Relaxed structures: CaMg5P4

Biaxial strain was applied to CaMg5P4 in the (0001) plane. Positive strain is tensile. Indices refer to the conventional cell of the ordered crystal (P-3m1). The atoms and the rest of the lattice relaxed, so that the only stress is the imposed one.

CaMg5P4 (P-3m1), relaxed in vdW-DF3-opt2 (Quantum ESPRESSO):
{"group": "P-3m1", "cell": {"a": 4.184, "c": 13.428}, "sites": [["Ca", "1a", 0, 0, 0], ["Mg", "1b", 0, 0, 0.5], ["Mg", "2d", "1/3", "2/3", 0.1885], ["Mg", "2d", "1/3", "2/3", 0.6716], ["P", "2d", "1/3", "2/3", 0.3872], ["P", "2d", "1/3", "2/3", 0.8705]]}

CaMg5P4 (P-3m1), relaxed in PBEsol+D3 (SIESTA):
{"group": "P-3m1", "cell": {"a": 4.175, "c": 13.269}, "sites": [["Ca", "1a", 0, 0, 0], ["Mg", "1b", 0, 0, 0.5], ["Mg", "2d", "1/3", "2/3", 0.1881], ["Mg", "2d", "1/3", "2/3", 0.6716], ["P", "2d", "1/3", "2/3", 0.3887], ["P", "2d", "1/3", "2/3", 0.8726]]}

CaMg5P4 (P-3m1), +0.8% biaxial strain in the (0001) plane, relaxed in r2SCAN (our DFT code):
{"group": "P-3m1", "cell": {"a": 4.221, "c": 13.432}, "sites": [["Ca", "1a", 0, 0, 0], ["Mg", "1b", 0, 0, 0.5], ["Mg", "2d", "1/3", "2/3", 0.189], ["Mg", "2d", "1/3", "2/3", 0.6705], ["P", "2d", "1/3", "2/3", 0.3863], ["P", "2d", "1/3", "2/3", 0.8684]]}

CaMg5P4 (P-3m1), +0.8% biaxial strain in the (0001) plane, relaxed in PBEsol (our DFT code):
{"group": "P-3m1", "cell": {"a": 4.21, "c": 13.285}, "sites": [["Ca", "1a", 0, 0, 0], ["Mg", "1b", 0, 0, 0.5], ["Mg", "2d", "1/3", "2/3", 0.1882], ["Mg", "2d", "1/3", "2/3", 0.6705], ["P", "2d", "1/3", "2/3", 0.3878], ["P", "2d", "1/3", "2/3", 0.8706]]}

CaMg5P4 (P-3m1), +0.8% biaxial strain in the (0001) plane, relaxed in HSE06 (our DFT code):
{"group": "P-3m1", "cell": {"a": 4.219, "c": 13.403}, "sites": [["Ca", "1a", 0, 0, 0], ["Mg", "1b", 0, 0, 0.5], ["Mg", "2d", "1/3", "2/3", 0.1893], ["Mg", "2d", "1/3", "2/3", 0.67], ["P", "2d", "1/3", "2/3", 0.387], ["P", "2d", "1/3", "2/3", 0.8683]]}

CaMg5P4 (P-3m1), +0.8% biaxial strain in the (0001) plane, relaxed in PBEsol+D3 (SIESTA):
{"group": "P-3m1", "cell": {"a": 4.208, "c": 13.2}, "sites": [["Ca", "1a", 0, 0, 0], ["Mg", "1b", 0, 0, 0.5], ["Mg", "2d", "1/3", "2/3", 0.1876], ["Mg", "2d", "1/3", "2/3", 0.6711], ["P", "2d", "1/3", "2/3", 0.3886], ["P", "2d", "1/3", "2/3", 0.8726]]}

CaMg5P4 (P-3m1), +1.6% biaxial strain in the (0001) plane, relaxed in r2SCAN (our DFT code):
{"group": "P-3m1", "cell": {"a": 4.254, "c": 13.373}, "sites": [["Ca", "1a", 0, 0, 0], ["Mg", "1b", 0, 0, 0.5], ["Mg", "2d", "1/3", "2/3", 0.1886], ["Mg", "2d", "1/3", "2/3", 0.6701], ["P", "2d", "1/3", "2/3", 0.3862], ["P", "2d", "1/3", "2/3", 0.8684]]}

CaMg5P4 (P-3m1), +1.6% biaxial strain in the (0001) plane, relaxed in PBEsol (our DFT code):
{"group": "P-3m1", "cell": {"a": 4.243, "c": 13.216}, "sites": [["Ca", "1a", 0, 0, 0], ["Mg", "1b", 0, 0, 0.5], ["Mg", "2d", "1/3", "2/3", 0.1877], ["Mg", "2d", "1/3", "2/3", 0.6699], ["P", "2d", "1/3", "2/3", 0.3878], ["P", "2d", "1/3", "2/3", 0.8707]]}

CaMg5P4 (P-3m1), +1.6% biaxial strain in the (0001) plane, relaxed in HSE06 (our DFT code):
{"group": "P-3m1", "cell": {"a": 4.253, "c": 13.341}, "sites": [["Ca", "1a", 0, 0, 0], ["Mg", "1b", 0, 0, 0.5], ["Mg", "2d", "1/3", "2/3", 0.1889], ["Mg", "2d", "1/3", "2/3", 0.6695], ["P", "2d", "1/3", "2/3", 0.387], ["P", "2d", "1/3", "2/3", 0.8683]]}

CaMg5P4 (P-3m1), +1.6% biaxial strain in the (0001) plane, relaxed in PBEsol+D3 (SIESTA):
{"group": "P-3m1", "cell": {"a": 4.242, "c": 13.129}, "sites": [["Ca", "1a", 0, 0, 0], ["Mg", "1b", 0, 0, 0.5], ["Mg", "2d", "1/3", "2/3", 0.1871], ["Mg", "2d", "1/3", "2/3", 0.6706], ["P", "2d", "1/3", "2/3", 0.3886], ["P", "2d", "1/3", "2/3", 0.8727]]}

CaMg5P4 (P-3m1), +2.4% biaxial strain in the (0001) plane, relaxed in r2SCAN (our DFT code):
{"group": "P-3m1", "cell": {"a": 4.288, "c": 13.312}, "sites": [["Ca", "1a", 0, 0, 0], ["Mg", "1b", 0, 0, 0.5], ["Mg", "2d", "1/3", "2/3", 0.1883], ["Mg", "2d", "1/3", "2/3", 0.6696], ["P", "2d", "1/3", "2/3", 0.3862], ["P", "2d", "1/3", "2/3", 0.8684]]}

CaMg5P4 (P-3m1), +2.4% biaxial strain in the (0001) plane, relaxed in PBEsol (our DFT code):
{"group": "P-3m1", "cell": {"a": 4.277, "c": 13.147}, "sites": [["Ca", "1a", 0, 0, 0], ["Mg", "1b", 0, 0, 0.5], ["Mg", "2d", "1/3", "2/3", 0.1873], ["Mg", "2d", "1/3", "2/3", 0.6693], ["P", "2d", "1/3", "2/3", 0.3878], ["P", "2d", "1/3", "2/3", 0.8707]]}

CaMg5P4 (P-3m1), +2.4% biaxial strain in the (0001) plane, relaxed in vdW-DF3-opt2 (Quantum ESPRESSO):
{"group": "P-3m1", "cell": {"a": 4.284, "c": 13.235}, "sites": [["Ca", "1a", 0, 0, 0], ["Mg", "1b", 0, 0, 0.5], ["Mg", "2d", "1/3", "2/3", 0.1872], ["Mg", "2d", "1/3", "2/3", 0.6701], ["P", "2d", "1/3", "2/3", 0.3869], ["P", "2d", "1/3", "2/3", 0.8706]]}

CaMg5P4 (P-3m1), +2.4% biaxial strain in the (0001) plane, relaxed in HSE06 (our DFT code):
{"group": "P-3m1", "cell": {"a": 4.286, "c": 13.277}, "sites": [["Ca", "1a", 0, 0, 0], ["Mg", "1b", 0, 0, 0.5], ["Mg", "2d", "1/3", "2/3", 0.1886], ["Mg", "2d", "1/3", "2/3", 0.6689], ["P", "2d", "1/3", "2/3", 0.387], ["P", "2d", "1/3", "2/3", 0.8683]]}

CaMg5P4 (P-3m1), +2.4% biaxial strain in the (0001) plane, relaxed in PBEsol+D3 (SIESTA):
{"group": "P-3m1", "cell": {"a": 4.275, "c": 13.057}, "sites": [["Ca", "1a", 0, 0, 0], ["Mg", "1b", 0, 0, 0.5], ["Mg", "2d", "1/3", "2/3", 0.1865], ["Mg", "2d", "1/3", "2/3", 0.67], ["P", "2d", "1/3", "2/3", 0.3886], ["P", "2d", "1/3", "2/3", 0.8729]]}

CaMg5P4 (P-3m1), +2.4% biaxial strain in the (0001) plane, other dimensions held, relaxed in r2SCAN (our DFT code):
{"group": "P-3m1", "cell": {"a": 4.288, "c": 13.492}, "sites": [["Ca", "1a", 0, 0, 0], ["Mg", "1b", 0, 0, 0.5], ["Mg", "2d", "1/3", "2/3", 0.1887], ["Mg", "2d", "1/3", "2/3", 0.6702], ["P", "2d", "1/3", "2/3", 0.3855], ["P", "2d", "1/3", "2/3", 0.8679]]}

CaMg5P4 (P-3m1), +2.4% biaxial strain in the (0001) plane, other dimensions held, relaxed in PBEsol (our DFT code):
{"group": "P-3m1", "cell": {"a": 4.277, "c": 13.352}, "sites": [["Ca", "1a", 0, 0, 0], ["Mg", "1b", 0, 0, 0.5], ["Mg", "2d", "1/3", "2/3", 0.1878], ["Mg", "2d", "1/3", "2/3", 0.6701], ["P", "2d", "1/3", "2/3", 0.3871], ["P", "2d", "1/3", "2/3", 0.87]]}

CaMg5P4 (P-3m1), +2.4% biaxial strain in the (0001) plane, other dimensions held, relaxed in HSE06 (our DFT code):
{"group": "P-3m1", "cell": {"a": 4.286, "c": 13.465}, "sites": [["Ca", "1a", 0, 0, 0], ["Mg", "1b", 0, 0, 0.5], ["Mg", "2d", "1/3", "2/3", 0.189], ["Mg", "2d", "1/3", "2/3", 0.6696], ["P", "2d", "1/3", "2/3", 0.3863], ["P", "2d", "1/3", "2/3", 0.8677]]}

CaMg5P4 (P-3m1), +2.4% biaxial strain in the (0001) plane, other dimensions held, relaxed in PBEsol+D3 (SIESTA):
{"group": "P-3m1", "cell": {"a": 4.275, "c": 13.27}, "sites": [["Ca", "1a", 0, 0, 0], ["Mg", "1b", 0, 0, 0.5], ["Mg", "2d", "1/3", "2/3", 0.1872], ["Mg", "2d", "1/3", "2/3", 0.6707], ["P", "2d", "1/3", "2/3", 0.3879], ["P", "2d", "1/3", "2/3", 0.8721]]}
